Relaxed crystal structures

Hf3Se (I-4), relaxed in r2SCAN:
{"group": "I-4", "cell": {"a": 10.96, "c": 5.317}, "sites": [["Hf", "8g", 0.085, 0.1034, 0.2186], ["Hf", "8g", 0.3618, 0.0201, 0.9799], ["Hf", "8g", 0.1825, 0.217, 0.7476], ["Se", "8g", 0.289, 0.0363, 0.4757]]}

Hf9Se (P-6m2), relaxed in r2SCAN:
{"group": "P-6m2", "cell": {"a": 3.269, "c": 23.757}, "sites": [["Se", "1a", 0, 0, 0], ["Hf", "2h", "1/3", "2/3", 0.0823], ["Hf", "2i", "2/3", "1/3", 0.1841], ["Hf", "2h", "1/3", "2/3", 0.2908], ["Hf", "2i", "2/3", "1/3", 0.3951], ["Hf", "1d", "1/3", "2/3", 0.5]]}

Hf7Ti2Se (P-6m2), relaxed in r2SCAN:
{"group": "P-6m2", "cell": {"a": 3.219, "c": 23.325}, "sites": [["Se", "1a", 0, 0, 0], ["Ti", "2h", "1/3", "2/3", 0.0765], ["Hf", "2i", "2/3", "1/3", 0.1756], ["Hf", "2h", "1/3", "2/3", 0.285], ["Hf", "2i", "2/3", "1/3", 0.3922], ["Hf", "1d", "1/3", "2/3", 0.5]]}

Hf7Zr2Se (P-6m2), relaxed in r2SCAN:
{"group": "P-6m2", "cell": {"a": 3.285, "c": 23.766}, "sites": [["Se", "1a", 0, 0, 0], ["Zr", "2h", "1/3", "2/3", 0.083], ["Hf", "2i", "2/3", "1/3", 0.187], ["Hf", "2h", "1/3", "2/3", 0.292], ["Hf", "2i", "2/3", "1/3", 0.3957], ["Hf", "1d", "1/3", "2/3", 0.5]]}
